Relaxed structures from a DFT study of Ta on B's site in Al7BN8 (Cm)

They can include metastable forms and reference structures, such as a clean host or a free molecule. Learned potentials proposed many of the starting structures, and made any amorphous part.

A periodic cell (Al42B5N48Ta, charge +1, net moment 1 μB), relaxed in HSE06:
96
Lattice="9.7657 0 0.0055 4.8829 -9.1373 0.0027 -0.0177 0 -10.5579" pbc="T T T"
Al 4.998 -6.079 -10.546
N 12.898 -6.093 -10.539
Al 9.883 -3.06 -10.543
N 8.016 -3.046 -10.542
N 3.116 -0.002 -10.5
Al 5.006 -0.001 -10.544
Al 7.35 -7.568 -9.749
N 10.398 -7.584 -9.681
Al 12.265 -7.59 -9.681
Al 2.47 -1.571 -9.742
N 5.516 -1.554 -9.685
Al 7.382 -1.549 -9.684
N 5.478 -7.628 -9.635
Al 2.48 -4.625 -9.646
N 10.365 -4.598 -9.623
N 5.483 -4.541 -9.626
Al 7.364 -4.513 -9.644
N 10.363 -1.51 -9.631
N 8.026 -7.403 -7.968
N 3.149 -1.733 -7.963
Al 4.869 -7.588 -7.874
Al 9.948 -7.524 -7.913
Al 4.936 -4.599 -7.856
Al 9.82 -4.539 -7.853
Al 5.062 -1.616 -7.916
Al 9.755 -1.548 -7.872
N 12.721 -7.502 -7.799
N 3.026 -4.777 -7.793
N 7.91 -4.362 -7.791
N 7.839 -1.637 -7.802
Ta 7.619 -9.127 -7.088
N 5.528 -9.135 -7.017
N 5.529 -6.108 -6.998
N 10.599 -6.053 -6.991
B 12.213 -6.089 -6.99
Al 7.359 -5.951 -6.972
Al 2.478 -3.184 -6.976
N 5.718 -3.085 -6.994
B 7.331 -3.048 -6.993
N 10.413 -3.029 -6.995
N 5.357 -0.001 -6.993
Al 7.313 -0.001 -6.97
N 12.748 -6.096 -5.402
N 7.866 -3.045 -5.405
Al 4.876 -6.098 -5.274
N 8.002 -6.104 -5.253
N 3.12 -3.039 -5.255
Al 9.759 -3.042 -5.272
Al 9.888 -6.085 -5.244
Al 5.006 -3.056 -5.247
Al 0.062 0 -5.231
Al 4.946 -0.001 -5.151
N 7.946 -0.001 -5.245
N 3.062 -0.006 -5.066
N 5.498 -4.603 -4.362
Al 7.379 -4.592 -4.361
Al 2.496 -4.549 -4.363
N 10.38 -4.537 -4.359
N 5.48 -7.596 -4.346
N 10.401 -7.604 -4.327
Al 12.268 -7.629 -4.34
Al 7.359 -7.541 -4.258
Al 2.474 -1.603 -4.259
N 5.519 -1.535 -4.33
Al 7.386 -1.512 -4.343
N 10.361 -1.543 -4.344
Al 4.955 -7.627 -2.56
Al 9.851 -7.589 -2.554
Al 4.964 -4.565 -2.584
Al 9.846 -4.574 -2.581
Al 4.968 -1.551 -2.557
Al 9.838 -1.513 -2.557
N 12.81 -7.75 -2.503
N 7.931 -7.453 -2.458
N 7.929 -4.691 -2.53
N 3.046 -4.449 -2.532
N 3.048 -1.688 -2.461
N 7.928 -1.39 -2.506
N 5.717 -6.088 -1.736
B 7.354 -6.065 -1.714
N 10.441 -6.076 -1.712
Al 12.277 -6.09 -1.704
B 2.471 -3.074 -1.715
N 5.559 -3.064 -1.716
N 10.6 -3.051 -1.733
Al 7.394 -3.05 -1.706
N 0.681 -0.001 -1.712
Al 2.517 -0.003 -1.696
N 5.712 -0.001 -1.74
B 7.35 -0.001 -1.724
N 7.868 -6.041 -0.16
N 2.986 -3.098 -0.161
N 7.884 -0.001 -0.137
Al 9.77 -6.076 -0.011
Al 4.887 -3.063 -0.014
Al 0.012 -0.001 -0.002

A periodic cell (Al42B5N48Ta, net moment 2 μB), relaxed in HSE06:
96
Lattice="9.7657 0 0.0055 4.8829 -9.1373 0.0027 -0.0177 0 -10.5579" pbc="T T T"
Al -0.002 -0.001 -10.556
Al 4.997 -6.079 -10.541
N 12.896 -6.089 -10.54
N 8.013 -3.05 -10.543
Al 9.88 -3.061 -10.539
N 3.113 -0.001 -10.507
Al 5.004 -0.001 -10.54
Al 7.349 -7.566 -9.733
N 10.412 -7.587 -9.688
Al 12.272 -7.589 -9.674
Al 2.467 -1.574 -9.736
N 5.529 -1.552 -9.691
Al 7.389 -1.55 -9.677
N 5.472 -7.627 -9.636
Al 2.481 -4.62 -9.643
N 10.363 -4.601 -9.623
N 5.481 -4.538 -9.626
Al 7.364 -4.519 -9.64
N 10.356 -1.512 -9.633
N 8.053 -7.352 -8.02
N 3.171 -1.788 -8.024
Al 4.889 -7.604 -7.856
Al 9.922 -7.523 -7.917
Al 4.935 -4.595 -7.854
Al 9.818 -4.545 -7.851
Al 5.039 -1.617 -7.92
Al 9.772 -1.536 -7.854
N 12.73 -7.498 -7.801
N 3.025 -4.784 -7.792
N 7.909 -4.355 -7.789
N 7.846 -1.641 -7.803
N 5.531 -6.102 -6.998
N 10.607 -6.057 -6.992
B 12.216 -6.094 -6.999
Al 7.365 -5.971 -6.995
Al 2.482 -3.168 -6.999
N 5.724 -3.082 -6.996
B 7.333 -3.044 -7.002
N 10.414 -3.037 -6.996
N 0.61 -0.001 -7.008
Ta 2.82 -0.001 -7.032
N 5.374 -0.001 -6.997
Al 7.317 -0.001 -6.972
N 12.752 -6.096 -5.4
N 7.87 -3.043 -5.403
Al 4.878 -6.098 -5.279
N 7.997 -6.105 -5.259
Al 9.885 -6.092 -5.252
N 3.115 -3.035 -5.262
Al 5.002 -3.047 -5.256
Al 9.762 -3.041 -5.276
Al 0.063 -0.001 -5.244
Al 4.932 -0.001 -5.153
N 7.942 -0.001 -5.237
N 3.065 -0.001 -4.972
N 5.495 -4.598 -4.365
Al 7.377 -4.59 -4.372
Al 2.494 -4.549 -4.374
N 10.378 -4.541 -4.362
N 5.469 -7.592 -4.339
N 10.404 -7.602 -4.325
Al 12.268 -7.628 -4.341
Al 2.467 -1.604 -4.252
N 5.522 -1.537 -4.328
Al 7.386 -1.511 -4.344
N 10.352 -1.547 -4.337
Al 7.349 -7.536 -4.249
Al 4.95 -7.626 -2.558
Al 9.846 -7.587 -2.557
Al 4.96 -4.565 -2.588
Al 9.843 -4.574 -2.585
Al 4.963 -1.552 -2.56
Al 9.834 -1.514 -2.555
N 12.805 -7.751 -2.499
N 7.926 -7.44 -2.451
N 7.926 -4.685 -2.538
N 3.043 -4.454 -2.541
N 3.042 -1.698 -2.454
N 7.924 -1.388 -2.501
N 5.711 -6.085 -1.735
B 7.355 -6.068 -1.71
N 10.438 -6.074 -1.712
Al 12.273 -6.089 -1.703
B 2.472 -3.072 -1.713
N 5.555 -3.065 -1.716
N 10.594 -3.053 -1.732
Al 7.391 -3.05 -1.706
N 0.678 0 -1.713
Al 2.516 -0.001 -1.697
N 5.707 0 -1.741
B 7.348 -0.001 -1.719
N 7.864 -6.039 -0.171
N 2.982 -3.101 -0.174
N 7.889 -0.001 -0.138
Al 9.766 -6.083 -0.007
Al 4.884 -3.056 -0.01

A periodic cell (Al42B5N48Ta, charge -1, net moment 3 μB), relaxed in HSE06:
96
Lattice="9.7657 0 0.0055 4.8829 -9.1373 0.0027 -0.0177 0 -10.5579" pbc="T T T"
Al 0.003 -0.001 -10.555
Al 5.007 -6.077 -10.538
N 12.899 -6.08 -10.536
N 8.017 -3.06 -10.539
Al 9.89 -3.063 -10.536
Al 5.018 -0.001 -10.549
Al 7.361 -7.646 -9.675
N 10.427 -7.592 -9.688
Al 12.282 -7.585 -9.671
Al 7.398 -1.555 -9.674
Al 2.478 -1.493 -9.678
N 5.544 -1.548 -9.691
N 5.461 -7.625 -9.639
Al 2.48 -4.601 -9.642
N 10.358 -4.609 -9.621
N 5.476 -4.531 -9.624
Al 7.363 -4.537 -9.638
N 10.344 -1.515 -9.637
N 8.096 -7.239 -8.023
N 3.213 -1.899 -8.025
Al 4.895 -7.606 -7.858
Al 9.921 -7.523 -7.917
Al 4.932 -4.587 -7.851
Al 5.038 -1.618 -7.92
Al 9.779 -1.534 -7.856
N 12.735 -7.5 -7.795
N 3.027 -4.81 -7.788
Al 9.815 -4.553 -7.847
N 7.91 -4.328 -7.784
N 7.853 -1.637 -7.799
Ta 2.763 -0.001 -7.159
N 5.534 -6.098 -6.994
N 10.618 -6.06 -6.986
B 12.219 -6.103 -7.002
Al 7.372 -5.939 -6.985
Al 2.489 -3.2 -6.988
N 5.735 -3.08 -6.989
B 7.337 -3.035 -7.005
N 10.417 -3.041 -6.992
N 0.573 -0.002 -6.988
N 5.387 -0.001 -7.002
Al 7.321 -0.001 -6.968
N 12.755 -6.102 -5.387
N 7.873 -3.037 -5.39
Al 4.879 -6.096 -5.275
Al 9.882 -6.093 -5.254
N 3.114 -3.054 -5.253
Al 4.999 -3.046 -5.257
Al 9.762 -3.043 -5.272
N 7.997 -6.086 -5.25
Al 0.056 -0.001 -5.227
Al 4.899 -0.001 -5.177
N 7.937 -0.001 -5.228
N 3.052 -0.001 -4.986
Al 2.495 -4.556 -4.361
N 5.496 -4.594 -4.36
Al 7.377 -4.583 -4.359
N 10.378 -4.545 -4.357
N 5.471 -7.588 -4.339
N 10.396 -7.607 -4.331
Al 12.26 -7.631 -4.338
Al 7.357 -7.541 -4.27
Al 2.474 -1.598 -4.273
N 10.354 -1.551 -4.337
N 5.514 -1.532 -4.335
Al 7.377 -1.508 -4.34
Al 4.953 -7.622 -2.559
Al 9.835 -7.591 -2.562
Al 4.955 -4.563 -2.582
Al 9.838 -4.577 -2.579
Al 4.953 -1.549 -2.565
Al 9.836 -1.518 -2.557
N 12.807 -7.748 -2.497
N 7.917 -7.426 -2.47
N 7.924 -4.675 -2.53
N 3.042 -4.463 -2.532
N 3.035 -1.711 -2.473
N 7.926 -1.39 -2.5
N 5.718 -0.001 -1.752
N 5.704 -6.083 -1.736
B 7.352 -6.08 -1.7
N 10.43 -6.08 -1.708
Al 12.268 -6.091 -1.694
B 2.469 -3.059 -1.703
N 5.547 -3.059 -1.711
N 10.588 -3.056 -1.734
Al 7.386 -3.047 -1.697
N 0.676 -0.001 -1.719
Al 2.517 0 -1.735
B 7.348 -0.001 -1.722
N 7.849 -6.065 -0.168
N 2.967 -3.075 -0.171
N 7.894 -0.001 -0.142
Al 9.748 -6.099 0.002
Al 4.866 -3.041 -0.001
N 3.172 -0.001 -0.036

A periodic cell (Al42B5N48Ta, charge -2, net moment 2 μB), relaxed in HSE06:
96
Lattice="9.7657 0 0.0055 4.8829 -9.1373 0.0027 -0.0177 0 -10.5579" pbc="T T T"
N 7.976 -9.128 -10.488
N 7.993 -3.059 -10.531
Al 9.861 -3.044 -10.543
Al 4.983 -0.017 -10.541
Al 12.271 -7.591 -9.751
Al 7.347 -7.552 -9.732
N 10.405 -7.594 -9.713
Al 2.483 -4.619 -9.722
N 10.361 -4.592 -9.65
Al 2.456 -1.555 -9.7
N 5.513 -1.563 -9.675
Al 7.374 -1.566 -9.65
N 5.472 -7.619 -9.641
N 5.485 -4.549 -9.631
Al 7.364 -4.535 -9.639
N 10.344 -1.503 -9.623
N 8.044 -7.344 -8.02
N 3.159 -1.772 -7.982
Al 4.878 -7.592 -7.863
Al 9.915 -7.524 -7.942
N 12.725 -7.514 -7.887
N 3.021 -4.765 -7.883
Al 4.927 -4.604 -7.86
Al 9.819 -4.543 -7.874
Al 5.029 -1.614 -7.903
N 7.908 -4.356 -7.788
N 7.841 -1.643 -7.78
Al 9.767 -1.534 -7.846
B 12.221 -6.09 -7.086
N 5.481 -9.133 -7.011
Ta 7.701 -9.122 -7.006
N 10.261 -9.129 -6.995
Al 12.211 -9.105 -6.96
N 5.524 -6.099 -6.983
N 10.587 -6.054 -7.046
Al 7.357 -5.969 -6.98
Al 2.49 -3.197 -6.984
N 5.722 -3.083 -6.995
B 7.338 -3.04 -6.992
N 10.418 -3.042 -7.003
N 12.724 -6.099 -5.626
N 7.886 -3.037 -5.404
N 8.02 -6.109 -5.259
Al 9.925 -6.093 -5.268
Al 9.786 -3.053 -5.269
Al 4.939 -9.134 -5.24
N 12.82 -9.092 -5.215
Al 4.819 -6.101 -5.232
N 3.118 -3.085 -5.242
Al 5 -3.057 -5.249
Al 9.851 -9.128 -5.138
N 3.096 -0.015 -4.968
N 5.503 -7.614 -4.357
N 5.524 -4.587 -4.375
Al 7.393 -4.592 -4.363
N 10.404 -4.549 -4.369
N 10.433 -7.594 -4.329
Al 12.339 -7.486 -4.264
Al 2.565 -4.693 -4.294
N 5.529 -1.542 -4.329
Al 7.395 -1.491 -4.337
N 10.359 -1.546 -4.341
Al 7.368 -7.544 -4.242
Al 2.478 -1.63 -4.245
Al 4.856 -7.568 -2.594
Al 9.894 -7.6 -2.558
Al 4.867 -4.626 -2.617
Al 9.89 -4.564 -2.588
Al 4.947 -1.577 -2.557
Al 9.819 -1.49 -2.554
N 7.958 -4.701 -2.534
N 7.917 -1.467 -2.499
N 12.748 -7.972 -2.404
N 7.958 -7.436 -2.448
N 2.984 -4.226 -2.441
N 3.033 -1.621 -2.442
Al 12.357 -6.088 -1.919
N 5.543 -9.099 -1.722
Al 7.381 -9.096 -1.693
N 5.757 -6.088 -1.731
B 7.375 -6.069 -1.717
N 10.481 -6.074 -1.737
N 5.538 -3.105 -1.727
Al 7.375 -3.097 -1.709
B 2.471 -2.994 -1.691
N 10.564 -3.005 -1.717
N 5.677 -0.052 -1.724
B 7.34 -0.081 -1.699
N 7.892 -6.04 -0.168
N 12.914 -6.09 -0.079
N 2.978 -3.044 -0.135
N 7.881 -0.056 -0.102
Al 4.888 -9.132 -0.006
Al 5.009 -6.08 -0.012
Al 9.797 -6.082 -0.045
Al 4.877 -3.064 -0.019

A periodic cell (Al42B5N48Ta, charge -3, net moment 3 μB), relaxed in HSE06:
96
Lattice="9.7657 0 0.0055 4.8829 -9.1373 0.0027 -0.0177 0 -10.5579" pbc="T T T"
Al 4.997 -0.015 -10.551
N 7.997 -3.069 -10.528
Al 9.872 -3.045 -10.538
Al 7.359 -7.629 -9.678
N 10.421 -7.596 -9.713
Al 12.281 -7.587 -9.746
Al 2.483 -4.602 -9.718
N 5.528 -1.557 -9.676
N 5.463 -7.617 -9.645
Al 7.366 -4.553 -9.639
N 10.357 -4.601 -9.649
N 5.482 -4.542 -9.631
Al 7.384 -1.57 -9.648
Al 2.472 -1.472 -9.635
N 10.334 -1.506 -9.624
N 8.084 -7.236 -8.024
N 3.206 -1.885 -7.972
Al 4.883 -7.595 -7.865
Al 9.913 -7.523 -7.942
N 12.73 -7.518 -7.882
N 3.023 -4.794 -7.878
Al 4.926 -4.597 -7.859
Al 9.818 -4.551 -7.871
Al 5.032 -1.617 -7.903
N 7.911 -4.329 -7.784
N 7.848 -1.64 -7.777
Al 9.774 -1.533 -7.847
Ta 7.641 -9.125 -7.135
B 12.226 -6.101 -7.082
N 5.44 -9.133 -6.99
N 10.274 -9.13 -7.002
Al 12.214 -9.107 -6.956
N 5.528 -6.096 -6.983
N 10.598 -6.057 -7.039
Al 7.364 -5.937 -6.974
Al 2.497 -3.232 -6.969
N 5.735 -3.084 -6.988
B 7.343 -3.032 -6.993
N 10.422 -3.047 -6.998
N 12.728 -6.109 -5.618
N 7.89 -3.032 -5.391
N 8.019 -6.09 -5.253
Al 9.921 -6.094 -5.269
Al 4.997 -3.058 -5.251
Al 9.787 -3.055 -5.266
Al 4.929 -9.134 -5.223
Al 9.816 -9.129 -5.164
N 12.815 -9.093 -5.205
Al 4.822 -6.099 -5.234
N 3.117 -3.108 -5.226
N 3.078 -0.016 -4.988
N 5.5 -7.608 -4.355
N 5.523 -4.585 -4.369
Al 7.392 -4.587 -4.352
N 10.403 -4.553 -4.363
Al 7.374 -7.55 -4.268
N 10.422 -7.601 -4.337
Al 12.328 -7.492 -4.264
Al 2.565 -4.7 -4.277
Al 2.485 -1.624 -4.266
N 5.518 -1.538 -4.336
Al 7.384 -1.488 -4.335
N 10.359 -1.549 -4.34
Al 4.862 -7.569 -2.593
Al 9.88 -7.603 -2.565
Al 4.864 -4.618 -2.609
Al 9.884 -4.567 -2.583
Al 4.938 -1.571 -2.563
Al 9.822 -1.494 -2.555
N 7.949 -7.423 -2.472
N 7.955 -4.691 -2.528
N 3.027 -1.632 -2.462
N 7.918 -1.467 -2.499
N 12.753 -7.965 -2.405
N 2.981 -4.23 -2.422
Al 12.348 -6.087 -1.907
N 5.543 -9.102 -1.727
Al 7.385 -9.096 -1.728
N 5.747 -6.084 -1.734
B 7.37 -6.078 -1.711
N 10.47 -6.081 -1.733
N 5.532 -3.095 -1.72
Al 7.371 -3.093 -1.7
B 2.471 -2.986 -1.679
N 10.558 -3.009 -1.718
N 5.691 -0.05 -1.735
B 7.342 -0.077 -1.703
N 7.876 -6.064 -0.171
N 12.916 -6.081 -0.075
N 2.962 -3.012 -0.125
N 7.888 -0.055 -0.105
Al 4.895 -9.134 -0.004
N 8.035 -9.125 -0.018
Al 5.017 -6.079 -0.009
Al 9.778 -6.096 -0.036
Al 4.86 -3.048 -0.009

A periodic cell (Al42B5N48Ta, charge -4, net moment 2 μB), relaxed in HSE06:
96
Lattice="9.7657 0 0.0055 4.8829 -9.1373 0.0027 -0.0177 0 -10.5579" pbc="T T T"
N 3.073 -0.001 -10.466
Al 4.96 -0.002 -10.538
Al 7.332 -7.572 -9.684
N 10.384 -7.584 -9.691
Al 12.252 -7.574 -9.711
Al 2.477 -4.603 -9.708
Al 7.36 -4.535 -9.705
Al 2.449 -1.568 -9.688
N 5.502 -1.556 -9.694
Al 7.369 -1.564 -9.716
N 5.458 -7.628 -9.62
N 5.477 -4.556 -9.65
N 10.36 -4.583 -9.648
N 10.341 -1.511 -9.619
N 8.025 -7.362 -7.967
N 3.144 -1.778 -7.972
Al 9.897 -7.529 -7.919
N 12.716 -7.515 -7.86
N 3.016 -4.765 -7.877
Al 4.924 -4.606 -7.873
Al 9.807 -4.535 -7.872
N 7.9 -4.375 -7.875
Al 5.016 -1.611 -7.922
N 7.833 -1.622 -7.864
Al 4.87 -7.591 -7.842
Al 9.753 -1.548 -7.842
B 12.221 -6.101 -7.082
B 7.341 -3.038 -7.086
N 5.523 -6.093 -6.976
N 10.579 -6.055 -7.044
Al 7.359 -5.935 -6.952
Al 2.478 -3.203 -6.957
N 5.698 -3.085 -7.047
N 10.408 -3.046 -6.977
N 0.585 -0.002 -7.013
Ta 2.811 -0.001 -6.968
N 5.381 -0.001 -6.989
Al 7.338 -0.001 -6.941
N 12.732 -6.11 -5.637
N 7.852 -3.028 -5.644
Al 9.927 -6.081 -5.257
Al 5.046 -3.057 -5.26
Al 4.827 -6.087 -5.203
N 8.03 -6.052 -5.23
N 3.149 -3.086 -5.234
Al 9.712 -3.054 -5.207
Al 0.051 -0.002 -5.232
N 7.935 -0.002 -5.182
Al 5.014 -0.001 -5.118
N 3.136 0 -4.945
N 5.517 -7.617 -4.354
N 5.563 -4.577 -4.376
N 10.446 -4.561 -4.374
N 10.399 -1.526 -4.353
N 10.442 -7.586 -4.319
Al 12.349 -7.494 -4.255
Al 2.59 -4.707 -4.278
Al 7.471 -4.428 -4.273
N 5.56 -1.553 -4.322
Al 7.467 -1.649 -4.256
Al 7.386 -7.508 -4.228
Al 2.502 -1.63 -4.232
Al 4.86 -7.591 -2.585
Al 4.908 -4.627 -2.622
Al 9.793 -4.516 -2.619
Al 4.992 -1.566 -2.552
Al 9.745 -1.544 -2.581
Al 9.877 -7.576 -2.547
N 12.743 -7.876 -2.37
N 7.949 -7.503 -2.426
N 7.902 -4.909 -2.418
N 3.017 -4.229 -2.422
N 3.062 -1.635 -2.43
N 7.866 -1.26 -2.371
Al 12.335 -6.047 -1.898
Al 7.452 -3.091 -1.904
N 5.528 -9.136 -1.723
N 5.72 -6.135 -1.706
B 7.368 -6.141 -1.679
N 10.46 -6.037 -1.739
N 5.576 -3.103 -1.743
B 2.483 -2.998 -1.683
N 10.6 -3.005 -1.705
Al 2.482 0 -1.686
N 5.651 -0.003 -1.705
B 7.349 0 -1.663
N 7.881 -6.095 -0.118
N 8.005 -3.06 -0.051
N 2.997 -3.044 -0.122
N 7.874 0.001 -0.059
Al 4.984 -6.096 -0.003
Al 9.784 -6.072 -0.045
N 12.889 -6.079 -0.047
Al 4.901 -3.068 -0.049
Al 9.866 -3.044 -0.002
Al 9.76 0 -0.002

A periodic cell (Al42B5N48Ta, charge -1, net moment 3 μB), relaxed in HSE06:
96
Lattice="9.7657 0 0.0055 4.8829 -9.1373 0.0027 -0.0177 0 -10.5579" pbc="T T T"
Al -0.004 -0.001 -10.552
Al 4.998 -6.074 -10.54
N 12.895 -6.079 -10.541
N 8.012 -3.06 -10.544
Al 9.88 -3.066 -10.537
N 3.13 -0.001 -10.534
Al 5.01 -0.001 -10.534
Al 7.339 -7.604 -9.695
N 10.432 -7.588 -9.691
Al 12.286 -7.585 -9.667
N 5.548 -1.551 -9.694
Al 7.402 -1.554 -9.671
Al 2.456 -1.536 -9.699
N 5.456 -7.623 -9.643
Al 2.479 -4.607 -9.64
N 10.36 -4.607 -9.623
N 5.477 -4.533 -9.626
Al 7.363 -4.532 -9.637
N 10.339 -1.518 -9.64
N 8.091 -7.283 -8.033
N 3.209 -1.857 -8.037
Al 4.907 -7.618 -7.853
Al 9.933 -7.526 -7.919
Al 4.934 -4.589 -7.853
Al 5.05 -1.613 -7.921
Al 9.79 -1.522 -7.851
N 12.745 -7.493 -7.794
N 3.027 -4.793 -7.789
Al 9.816 -4.552 -7.849
N 7.91 -4.345 -7.785
N 7.861 -1.645 -7.797
Ta 2.885 -0.002 -7.12
N 5.534 -6.098 -6.999
N 10.62 -6.058 -6.99
B 12.222 -6.099 -7.001
Al 7.371 -5.962 -6.99
Al 2.488 -3.177 -6.994
N 5.737 -3.082 -6.995
B 7.339 -3.039 -7.004
N 10.417 -3.041 -6.997
N 0.608 -0.002 -6.99
N 5.416 0 -7.008
Al 7.33 -0.001 -6.969
N 12.754 -6.099 -5.39
N 7.872 -3.04 -5.393
Al 4.878 -6.095 -5.279
N 7.994 -6.096 -5.251
Al 9.88 -6.102 -5.258
N 3.11 -3.043 -5.254
Al 4.997 -3.037 -5.262
Al 9.761 -3.044 -5.277
Al 0.083 -0.001 -5.234
Al 4.878 -0.001 -5.186
N 7.957 -0.001 -5.231
N 3.025 0 -4.956
Al 2.489 -4.553 -4.371
N 5.489 -4.589 -4.366
Al 7.371 -4.586 -4.368
N 10.373 -4.55 -4.362
N 5.461 -7.58 -4.333
N 10.396 -7.613 -4.333
Al 12.261 -7.636 -4.345
Al 7.342 -7.542 -4.257
Al 2.459 -1.596 -4.26
N 10.344 -1.559 -4.33
N 5.514 -1.527 -4.337
Al 7.379 -1.503 -4.347
Al 4.945 -7.625 -2.558
Al 9.835 -7.593 -2.566
Al 4.955 -4.563 -2.588
Al 9.838 -4.578 -2.585
Al 4.953 -1.546 -2.569
Al 9.829 -1.515 -2.554
N 12.799 -7.75 -2.496
N 7.917 -7.429 -2.454
N 7.922 -4.678 -2.535
N 3.04 -4.46 -2.537
N 3.034 -1.709 -2.457
N 7.918 -1.389 -2.499
N 5.701 -6.083 -1.735
B 7.351 -6.073 -1.705
N 10.426 -6.08 -1.712
Al 12.263 -6.09 -1.698
B 2.468 -3.065 -1.708
N 5.543 -3.059 -1.715
N 10.583 -3.056 -1.732
Al 7.38 -3.048 -1.701
N 0.675 0 -1.712
Al 2.516 0 -1.71
N 5.705 -0.001 -1.742
B 7.341 0 -1.718
N 7.853 -6.053 -0.17
N 2.971 -3.086 -0.173
N 7.89 -0.001 -0.14
Al 9.754 -6.098 0.001
Al 4.872 -3.043 -0.002

A periodic cell (Al42B5N48Ta, charge +2), relaxed in DD-RSH-CAM:
96
Lattice="9.7657 0 0.0055 4.8829 -9.1373 0.0027 -0.0177 0 -10.5579" pbc="T T T"
Al 5 -6.079 -10.548
N 12.899 -6.098 -10.539
Al 9.883 -3.06 -10.546
N 8.016 -3.041 -10.542
N 3.117 -0.001 -10.513
Al 5.007 -0.001 -10.547
Al 7.355 -7.577 -9.762
Al 2.473 -1.562 -9.764
N 10.385 -7.584 -9.672
Al 12.253 -7.59 -9.689
Al 2.482 -4.628 -9.655
Al 7.365 -4.511 -9.652
N 5.502 -1.555 -9.675
Al 7.369 -1.549 -9.692
N 5.485 -7.634 -9.632
N 10.369 -4.594 -9.625
N 5.486 -4.545 -9.628
N 10.368 -1.505 -9.629
Al 4.851 -7.547 -7.894
N 8.006 -7.498 -7.933
Al 9.956 -7.542 -7.901
Al 4.946 -4.596 -7.861
Al 9.829 -4.544 -7.858
N 3.123 -1.641 -7.936
Al 5.074 -1.597 -7.904
Al 9.734 -1.593 -7.892
N 12.728 -7.5 -7.804
N 3.033 -4.76 -7.799
N 7.917 -4.379 -7.796
N 7.844 -1.639 -7.807
N 5.539 -6.109 -6.997
N 10.595 -6.059 -6.993
B 12.213 -6.084 -6.988
Al 7.367 -5.959 -6.971
Al 2.484 -3.18 -6.974
N 5.713 -3.08 -6.997
B 7.33 -3.054 -6.99
N 10.422 -3.03 -6.995
N 0.654 -0.002 -7.017
Ta 2.601 -0.001 -7.015
N 5.402 -0.001 -6.99
Al 7.328 -0.001 -6.976
N 12.75 -6.095 -5.404
N 7.868 -3.043 -5.407
Al 4.878 -6.093 -5.273
N 8.005 -6.099 -5.256
N 3.123 -3.04 -5.259
Al 9.761 -3.046 -5.27
Al 9.893 -6.081 -5.243
Al 5.01 -3.058 -5.246
Al 0.031 -0.001 -5.185
Al 4.984 -0.001 -5.17
N 7.944 -0.001 -5.245
N 3.055 -0.001 -5.13
Al 2.497 -4.551 -4.361
N 5.5 -4.602 -4.361
Al 7.38 -4.588 -4.358
N 10.383 -4.536 -4.359
N 5.49 -7.598 -4.349
N 10.392 -7.608 -4.33
Al 12.262 -7.624 -4.339
N 5.51 -1.531 -4.333
Al 7.379 -1.515 -4.342
N 10.373 -1.541 -4.346
Al 7.363 -7.509 -4.246
Al 2.48 -1.63 -4.249
Al 4.956 -7.624 -2.557
Al 9.857 -7.59 -2.55
Al 4.967 -4.562 -2.582
Al 9.849 -4.577 -2.579
Al 4.974 -1.55 -2.553
Al 9.839 -1.515 -2.553
N 12.811 -7.746 -2.511
N 7.936 -7.463 -2.466
N 7.93 -4.694 -2.529
N 3.048 -4.445 -2.531
N 3.053 -1.676 -2.469
N 7.929 -1.393 -2.513
N 5.72 -6.089 -1.736
B 7.352 -6.063 -1.713
N 10.444 -6.077 -1.713
Al 12.278 -6.088 -1.704
B 2.47 -3.076 -1.716
N 5.562 -3.061 -1.716
Al 7.396 -3.051 -1.706
N 10.603 -3.05 -1.733
N 0.678 -0.001 -1.714
Al 2.513 -0.001 -1.698
N 5.715 0 -1.739
B 7.349 -0.001 -1.726
N 7.874 -6.046 -0.151
N 2.991 -3.094 -0.153
N 7.881 -0.001 -0.136
Al 9.775 -6.074 -0.013
Al 4.892 -3.066 -0.016
Al 0.006 -0.001 -0.008
